Relaxed structures from a DFT study of the aqueous equilibrium [Ta(O2)(OH)3(H2O)2] ⇌ [Ta(O2)(OH)4(H2O)]⁻ + H⁺; ligand, in any protonation state: peroxide

They can include metastable forms and fragments. Learned potentials proposed many of the starting structures.

A dissolved species (7 H, 7 O and 1 Ta atoms, singlet), relaxed in B3LYP-D4 in a continuum of water:
15
pbc="F F F"
Ta 0.073 -0.742 -0.317
O 0.096 -1.058 -2.28
O 0.307 -2.3 -1.508
O 0.313 -2.181 1.03
O 1.897 -0.056 -0.185
O -1.866 -0.634 -0.114
O -0.089 0.524 1.602
O -0.311 1.355 -1.183
H 0.268 -1.852 1.941
H 2.154 0.877 -0.168
H -2.404 0.169 -0.142
H 0.607 1.18 1.773
H -0.937 0.959 1.79
H -0.532 2.042 -0.532
H 0.423 1.716 -1.708

A dissolved species (5 H, 6 O and 1 Ta atoms, singlet), relaxed in B3LYP-D4 in a continuum of water:
12
pbc="F F F"
Ta 0.498 0.29 0.049
O -0.047 0.271 1.948
O -0.238 1.616 1.309
O 2.351 0.759 0.038
O -1.759 -0.273 -0.166
O 0.059 1.085 -1.655
O 0.731 -1.63 -0.05
H 3.055 0.309 0.532
H -2.101 -0.846 0.54
H -2.003 -0.707 -1.001
H -0.783 1.43 -1.986
H 0.238 -2.303 0.442

A dissolved species (7 H, 7 O and 1 Ta atoms, singlet), relaxed in B3LYP-D4 in a continuum of water:
15
pbc="F F F"
Ta 0.05 -0.747 -0.304
O 0.043 -1.079 -2.264
O 0.236 -2.319 -1.485
O 0.264 -2.18 1.052
O 1.893 -0.104 -0.197
O -1.884 -0.587 -0.081
O -0.056 0.541 1.604
O -0.291 1.351 -1.185
H 0.237 -1.843 1.961
H 2.173 0.821 -0.222
H -2.4 0.229 -0.152
H 0.658 1.183 1.754
H -0.891 0.999 1.798
H -0.468 2.055 -0.539
H 0.436 1.679 -1.741

A dissolved species (7 H, 7 O and 1 Ta atoms, singlet), relaxed in B3LYP-D4 in a continuum of water:
15
pbc="F F F"
Ta 0.402 -0.163 0.569
O -2.61 -0.113 0.205
O -1.516 0.18 1.083
O -0.543 -1.306 -0.767
O 1.983 -0.266 -0.56
O 0.854 -1.502 1.874
O 0.99 1.314 1.663
O -0.135 1.541 -0.916
H -0.211 -1.46 -1.663
H -2.16 -0.715 -0.445
H 1.995 -0.44 -1.512
H 0.799 -2.457 1.717
H 0.923 2.278 1.644
H -1.085 1.607 -1.115
H 0.313 1.505 -1.777

A dissolved species with 12 outer waters (31 H, 19 O and 1 Ta atoms, singlet), relaxed in B3LYP-D4 in a continuum of water:
51
pbc="F F F"
Ta 1.584 -0.547 -0.592
O 1.88 -0.707 -2.558
O 2.059 -1.996 -1.864
O 1.839 -1.996 0.692
O 3.345 0.289 -0.275
O -0.378 -0.708 -0.54
O 1.165 0.758 1.28
O 1.034 1.511 -1.42
H 1.44 -1.98 1.592
H 3.801 0.197 0.599
H -1.025 0.018 -0.722
H 1.71 1.559 1.206
H 0.22 1.092 1.373
H 0.325 1.972 -0.944
H 1.812 2.137 -1.451
O -4.142 -1.994 1.218
H -4.759 -1.613 1.861
H -3.243 -1.708 1.522
O -1.571 1.717 -3.576
H -0.845 2.357 -3.61
H -1.149 0.842 -3.788
O -1.605 -1.179 1.885
H -1.149 -1.168 1.008
H -1.675 -0.225 2.084
O -2.296 1.178 -0.993
H -2.057 1.461 -1.912
H -3.039 0.537 -1.095
O -1.332 1.623 1.514
H -1.466 2.513 1.873
H -1.739 1.617 0.613
O -0.488 -0.75 -4.056
H -1.07 -1.332 -3.513
H 0.363 -0.747 -3.56
O 4.585 -0.043 2.148
H 3.86 -0.001 2.814
H 5.178 0.689 2.374
O -1.924 -2.305 -2.215
H -1.307 -1.906 -1.562
H -2.778 -1.869 -2.003
O 2.282 0.004 3.729
H 2.181 0.676 4.421
H 1.801 0.355 2.947
O -4.137 -0.856 -1.243
H -5.027 -0.766 -1.616
H -4.252 -1.265 -0.346
O 3.393 2.741 -1.382
H 3.505 3.44 -0.719
H 3.589 1.891 -0.908
O 0.617 -2.217 3.211
H -0.219 -1.821 2.873
H 1.106 -1.477 3.625

A dissolved species with 12 outer waters (31 H, 19 O and 1 Ta atoms, singlet), relaxed in B3LYP-D4 in a continuum of water:
51
pbc="F F F"
Ta 0.961 -1.092 0.021
O 0.743 -0.955 -1.986
O 0.551 -2.322 -1.485
O 0.67 -2.798 1.012
O 2.913 -1.229 0.007
O -0.827 -0.377 0.366
O 1.254 -0.319 2.073
O 1.422 1.081 -0.288
H 0.741 -2.706 1.975
H 3.546 -0.507 0.124
H -1.062 0.578 0.449
H 2.151 -0.294 2.51
H 0.834 0.565 2.259
H 2.106 1.44 0.297
H 1.586 1.472 -1.198
O 0.205 2.138 2.542
H 0.873 2.775 2.243
H -0.519 2.216 1.875
O -1.035 2.567 -2.19
H -0.077 2.536 -2.39
H -1.356 1.674 -2.461
O 3.445 -0.034 3.545
H 4.142 0.508 3.144
H 2.942 0.582 4.134
O -3.246 -1.293 -0.268
H -2.323 -1.046 0.019
H -3.63 -1.767 0.486
O 2.46 -0.15 -3.911
H 1.933 -0.619 -3.218
H 3.382 -0.399 -3.741
O -1.71 -0.042 -2.871
H -2.388 -0.388 -2.27
H -0.861 -0.419 -2.536
O -4.191 1.325 0.033
H -4.821 1.339 0.769
H -3.953 0.374 -0.084
O 1.754 2.159 -2.672
H 2.421 2.86 -2.724
H 2.09 1.41 -3.232
O 1.666 1.501 4.985
H 1.943 2.333 5.399
H 1.041 1.765 4.283
O -2.63 -3.454 -1.911
H -3.45 -3.931 -2.11
H -2.914 -2.666 -1.391
O -1.629 2.242 0.483
H -2.586 2.011 0.414
H -1.356 2.458 -0.445
O -1.106 -4.742 0.113
H -1.621 -4.312 -0.604
H -0.484 -4.048 0.429

A dissolved species (6 H, 7 O and 1 Ta atoms, charge -1, singlet), relaxed in B3LYP-D4 in a continuum of water:
14
pbc="F F F"
Ta 0.445 -0.299 0.298
O 2.212 0.645 0.453
O 2.248 -0.678 1.108
O -0.215 0.813 1.828
O -1.5 -0.588 -0.24
O 0.156 -2.12 1.075
O 0.961 -0.822 -1.566
O 0.071 1.726 -0.804
H -1.167 0.863 1.988
H -1.932 0.121 -0.736
H -0.749 -2.424 0.908
H 0.27 -1.136 -2.165
H -0.63 2.269 -0.405
H -0.168 1.63 -1.741

A dissolved species (4 H, 6 O and 1 Ta atoms, charge -1, singlet), relaxed in B3LYP-D4 in a continuum of water:
11
pbc="F F F"
Ta -0.141 -0.162 0.034
O -1.87 -1.03 0.469
O -1.91 0.452 0.682
O 0.582 1.727 0.057
O -0.296 0.23 -1.903
O 0.625 -1.916 -0.546
O 0.868 -0.414 1.701
H 1.526 0.198 2.061
H 0.225 -2.37 -1.302
H -0.336 1.157 -2.179
H 0.726 2.128 0.926

A dissolved species (2 H, 5 O and 1 Ta atoms, charge -1, singlet), relaxed in B3LYP-D4 in a continuum of water:
8
pbc="F F F"
Ta 0.395 -0.057 -0.173
O -0.631 -1.421 -1.219
O -0.723 -0.052 -1.834
O 0.059 1.831 0.252
O 0.233 -1 1.542
O 2.12 -0.147 -0.607
H -0.833 2.206 0.205
H -0.619 -1.36 1.833

A dissolved species (4 H, 6 O and 1 Ta atoms, charge -1, singlet), relaxed in B3LYP-D4 in a continuum of water:
11
pbc="F F F"
Ta -0.444 0.556 -0.681
O 0.073 -1.02 -1.821
O -1.307 -1.172 -1.243
O 1.386 1.277 -0.445
O -1.091 1.781 -1.805
O -1.565 0.935 0.905
O 0.452 -1.036 1.063
H 2.067 0.72 -0.041
H -1.586 0.297 1.634
H 1.03 -1.71 0.67
H 0.986 -0.627 1.763

A dissolved species (4 H, 6 O and 1 Ta atoms, charge -1, singlet), relaxed in B3LYP-D4 in a continuum of water:
11
pbc="F F F"
Ta 0 -0.25 0.086
O -0.638 -1.912 0.969
O 0.712 -2.089 0.332
O 1.038 0.597 1.527
O 1.505 0.356 -1.1
O -1.547 0.869 0.713
O -1.047 -0.446 -1.569
H 1.007 1.53 1.782
H 1.473 0.068 -2.024
H -1.521 1.161 1.636
H -0.981 0.117 -2.352

A dissolved species (6 H, 7 O and 1 Ta atoms, charge -1, singlet), relaxed in B3LYP-D4 in a continuum of water:
14
pbc="F F F"
Ta 0.117 0.338 -0.171
O -1.425 -0.809 -0.95
O -1.711 -2.095 -0.35
O -0.901 1.597 0.981
O -0.042 -0.971 1.371
O 1.733 1.399 0.312
O 1.383 -0.975 -0.96
O -0.353 1.374 -1.772
H -1.172 -2.038 0.479
H -0.821 1.631 1.944
H -1.116 1.219 -2.347
H 2.289 -1.102 -0.647
H 2.604 1.129 -0.013
H -0.587 -0.697 2.123

A dissolved species (4 H, 6 O and 1 Ta atoms, charge -1, singlet), relaxed in B3LYP-D4 in a continuum of water:
11
pbc="F F F"
Ta -0.251 -0.027 0.091
O -2.232 -0.171 -0.011
O -1.728 -0.237 1.405
O -0.011 1.912 0.33
O 0 0.314 -1.873
O 0.139 -1.9 -0.366
O 1.218 -0.19 1.453
H 1.433 -1.086 1.749
H 1.017 -2.301 -0.435
H -0.19 1.21 -2.187
H 0.605 2.475 -0.158

A dissolved species (6 H, 7 O and 1 Ta atoms, charge -1, singlet), relaxed in B3LYP-D4 in a continuum of water:
14
pbc="F F F"
Ta -0.065 0.383 0.31
O 1.425 -0.088 -1.048
O 1.516 -1.431 -1.578
O -1.59 1.055 1.371
O 0.857 2.109 0.156
O -1.372 0.533 -1.21
O 0.907 -0.061 1.984
O -0.38 -1.627 0.255
H 0.884 -1.907 -0.983
H -2.41 1.331 0.935
H 1.699 2.271 -0.292
H -1.075 0.201 -2.07
H 0.742 -0.885 2.464
H -1.139 -1.882 -0.292

A dissolved species (2 H, 5 O and 1 Ta atoms, charge -1, singlet), relaxed in B3LYP-D4 in a continuum of water:
8
pbc="F F F"
Ta 0.001 -0.287 -0.128
O -1.413 -0.991 1.117
O -0.034 -1.459 1.493
O 1.698 0.597 0.317
O 0.207 -1.33 -1.553
O -1.153 1.172 -0.762
H -1.721 1.661 -0.148
H 2.414 0.637 -0.335

A dissolved species (6 H, 7 O and 1 Ta atoms, charge -1, singlet), relaxed in B3LYP-D4 in a continuum of water:
14
pbc="F F F"
Ta -0.113 0.415 0.192
O -0.707 -1.552 0.296
O -0.03 -2.555 -0.49
O -1.575 0.794 -1.107
O -1.387 0.791 1.665
O 1.341 -0.029 1.487
O 0.616 2.215 -0.044
O 1.079 -0.334 -1.297
H -2.234 0.126 -1.34
H -1.109 0.644 2.581
H 1.384 -0.899 1.907
H 1.343 2.48 -0.625
H 0.813 -0.12 -2.203
H 0.579 -1.977 -1.025

A dissolved species (2 H, 5 O and 1 Ta atoms, charge -1, singlet), relaxed in B3LYP-D4 in a continuum of water:
8
pbc="F F F"
Ta 0.069 -0.203 -0.146
O 1.202 -0.283 -1.802
O 1.893 -0.902 -0.618
O -1.108 -1.531 -0.157
O -0.842 1.445 -0.718
O 0.583 0.162 1.719
H -1.811 1.474 -0.712
H 0.014 -0.163 2.434

A dissolved species (6 H, 7 O and 1 Ta atoms, charge -1, singlet), relaxed in B3LYP-D4 in a continuum of water:
14
pbc="F F F"
Ta -0.258 -0.478 0.173
O -1.672 -1.585 1.083
O -1.995 -0.145 1.138
O 1.356 0.16 -0.94
O 0.436 -2.332 -0.132
O -0.437 1.849 0.286
O 0.859 -0.155 1.778
O -1.204 -0.233 -1.561
H 2.212 0.081 -0.499
H 1.254 -2.317 -0.651
H -1.316 2.203 0.072
H 0.172 2.242 -0.361
H 1.304 0.684 1.963
H -0.71 0.027 -2.35

A dissolved species (4 H, 6 O and 1 Ta atoms, charge -1, singlet), relaxed in B3LYP-D4 in a continuum of water:
11
pbc="F F F"
Ta 0.59 0.359 -0.045
O -1.943 -1.136 -0.932
O -1.468 0.124 -0.39
O 2.177 0.325 1.13
O 0.532 -1.625 -0.017
O 1.28 0.833 -1.617
O -0.158 2.027 0.718
H -1.877 -0.999 -1.894
H 2.099 0.051 2.056
H -0.319 -1.98 -0.334
H -0.913 2.021 1.326

A dissolved species with 12 outer waters (30 H, 19 O and 1 Ta atoms, charge -1, singlet), relaxed in B3LYP-D4 in a continuum of water:
50
pbc="F F F"
Ta -0.018 -0.387 -0.228
O 1.866 0.095 0.236
O 1.519 -1.244 0.743
O -0.745 0.572 1.372
O -1.893 -0.108 -1.108
O -0.815 -2.149 0.216
O 0.605 -0.955 -2.078
O 0.137 1.681 -1.106
H -1.711 0.555 1.499
H -1.927 0.766 -1.526
H -1.671 -2.443 -0.172
H -0.069 -1.349 -2.659
H 0.385 2.459 -0.517
H 0.735 1.714 -1.894
O -3.654 0.106 0.887
H -3.068 0.034 0.081
H -4.117 0.952 0.792
O 1.766 1.205 -3.234
H 1.381 1.399 -4.102
H 1.41 0.315 -2.984
O 0.77 3.79 0.363
H 0.567 3.508 1.284
H 1.755 3.842 0.343
O 0.238 -4.105 1.751
H -0.468 -4.761 1.841
H -0.155 -3.389 1.186
O 2.879 1.614 2.239
H 2.532 1.017 1.528
H 2.057 1.993 2.626
O -5.215 -2.077 0.323
H -4.736 -1.243 0.559
H -5.93 -1.797 -0.269
O -2.076 -1.873 -3.103
H -2.096 -1.153 -2.413
H -2.55 -1.515 -3.868
O 2.962 -2.356 -2.27
H 2.113 -1.855 -2.202
H 3.262 -2.201 -3.177
O 3.55 3.694 0.559
H 3.97 3.312 -0.227
H 3.432 2.932 1.179
O 0.333 2.544 2.796
H -0.13 1.786 2.341
H -0.18 2.749 3.592
O -3.075 -3.342 -0.919
H -2.917 -2.934 -1.796
H -3.881 -2.903 -0.559
O 4.268 0.107 4.08
H 4.831 0.731 4.562
H 3.774 0.666 3.432

A dissolved species with 12 outer waters (30 H, 19 O and 1 Ta atoms, charge -1, singlet), relaxed in B3LYP-D4 in a continuum of water:
50
pbc="F F F"
Ta -0.52 -0.451 0.159
O 1.095 0.741 0.286
O 1.31 -0.528 0.993
O -1.408 0.521 1.634
O -2.387 -1.082 -0.502
O -0.574 -2.258 1.008
O 0.152 -1.064 -1.653
O -1.217 1.369 -1.011
H -2.138 0.117 2.168
H -2.875 -0.374 -0.949
H -1.394 -2.755 0.871
H -0.404 -1.72 -2.12
H -1.118 2.198 -0.515
H -0.694 1.478 -1.861
O 2.768 -1.932 -1.996
H 3.265 -1.177 -2.379
H 1.853 -1.594 -1.86
O -1.898 -2.905 -2.45
H -2.397 -2.664 -3.244
H -2.227 -2.291 -1.743
O 2.557 1.958 -1.707
H 2.538 2.891 -1.383
H 2.15 1.433 -0.981
O -4.083 -2.366 1.13
H -4.982 -2.304 0.775
H -3.502 -1.901 0.467
O -3.397 -0.635 3.12
H -3.758 -1.274 2.454
H -4.116 -0.006 3.283
O 2.3 4.465 -0.581
H 1.809 4.097 0.201
H 1.648 4.998 -1.061
O 0.322 1.205 -3.169
H 1.151 1.596 -2.805
H 0.346 0.282 -2.816
O 2.587 -1.773 3.98
H 2.186 -2.428 3.359
H 2.767 -2.279 4.786
O 4.238 0.27 -3.021
H 4.073 0.383 -3.969
H 3.697 0.972 -2.584
O 1.485 -3.543 2.164
H 1.133 -4.342 2.584
H 0.698 -3.103 1.744
O 1.115 3.213 1.523
H 0.149 3.362 1.649
H 1.154 2.289 1.185
O -1.641 3.193 1.889
H -2.204 3.513 1.168
H -1.613 2.204 1.78

A dissolved species with 12 outer waters (28 H, 18 O and 1 Ta atoms, charge -1, singlet), relaxed in B3LYP-D4 in a continuum of water:
47
pbc="F F F"
Ta -1.493 0.364 -0.068
O -3.209 -0.167 0.768
O -3.027 1.323 0.723
O -0.431 2.011 -0.496
O -1.995 0.467 -1.988
O -0.916 -1.525 -0.525
O -0.35 0.183 1.522
H 0.634 0.294 1.504
H -1.263 -1.895 -1.351
H -1.999 1.359 -2.397
H 0.128 2.428 0.201
O -0.145 -1.932 3.292
H -0.182 -2.655 2.626
H -0.339 -1.137 2.742
O 0.755 3.179 -4.297
H 1.303 3.968 -4.168
H 1.127 2.505 -3.679
O -0.352 -3.613 1.081
H -0.538 -2.846 0.474
H 0.455 -4.025 0.737
O 1.391 1.147 -2.502
H 0.779 1.473 -1.801
H 0.842 0.518 -3.028
O 2.384 0.373 1.43
H 2.354 -0.205 0.628
H 2.546 -0.23 2.195
O 2.507 -1.307 3.616
H 1.566 -1.613 3.543
H 3.043 -2.105 3.494
O -0.651 2.251 3.355
H -0.306 1.945 4.207
H -0.656 1.45 2.781
O 1.947 -1.117 -0.85
H 1.002 -1.351 -0.731
H 1.912 -0.349 -1.461
O -2.578 -5.254 1.23
H -1.78 -4.683 1.138
H -2.92 -5.343 0.329
O -1.571 3.214 -2.673
H -0.832 3.274 -3.317
H -1.12 2.988 -1.826
O 1.314 2.999 1.456
H 0.698 2.903 2.215
H 1.813 2.154 1.461
O -0.281 -0.666 -3.769
H -0.994 -0.337 -3.163
H -0.57 -0.413 -4.658

A dissolved species with 12 outer waters (28 H, 18 O and 1 Ta atoms, charge -1, singlet), relaxed in B3LYP-D4 in a continuum of water:
47
pbc="F F F"
Ta -0.067 -0.57 -0.927
O -1.412 -1.946 -0.476
O -1.679 -0.676 0.256
O 0.209 1.366 -0.444
O -0.791 0.111 -2.605
O 0.993 -1.88 -2.028
O 1.363 -0.915 0.411
H 1.929 -1.705 0.299
H 0.664 -2.071 -2.928
H -0.705 1.013 -3.009
H 0.448 1.641 0.475
O -3.547 1.418 0.256
H -3.013 2.083 -0.239
H -3.044 0.586 0.132
O -0.563 2.65 -3.597
H 0.358 2.765 -3.268
H -1.106 2.996 -2.856
O 0.803 2.282 2.087
H -0.011 2.68 2.432
H 0.878 1.412 2.554
O -2.981 1.836 2.918
H -3.197 1.754 1.954
H -2.337 2.559 2.969
O 1.869 2.63 -2.229
H 1.34 2.186 -1.518
H 2.148 3.475 -1.847
O 2.648 -3.302 -0.539
H 2.088 -2.876 -1.246
H 3.561 -3.255 -0.862
O 1.719 -5.834 0.073
H 1.014 -6.018 -0.565
H 2.048 -4.937 -0.173
O -1.764 3.089 -1.088
H -1.595 3.93 -0.637
H -1.015 2.488 -0.818
O -0.449 -1.837 -4.518
H -0.67 -1.052 -3.961
H 0.06 -1.48 -5.261
O -1.744 -0.666 3.031
H -2.164 0.223 3.111
H -1.731 -0.813 2.059
O 0.972 -0.283 3.028
H 0.001 -0.446 3.139
H 1.154 -0.567 2.095
O 2.443 -1.744 4.832
H 1.921 -1.203 4.189
H 2.955 -1.097 5.339
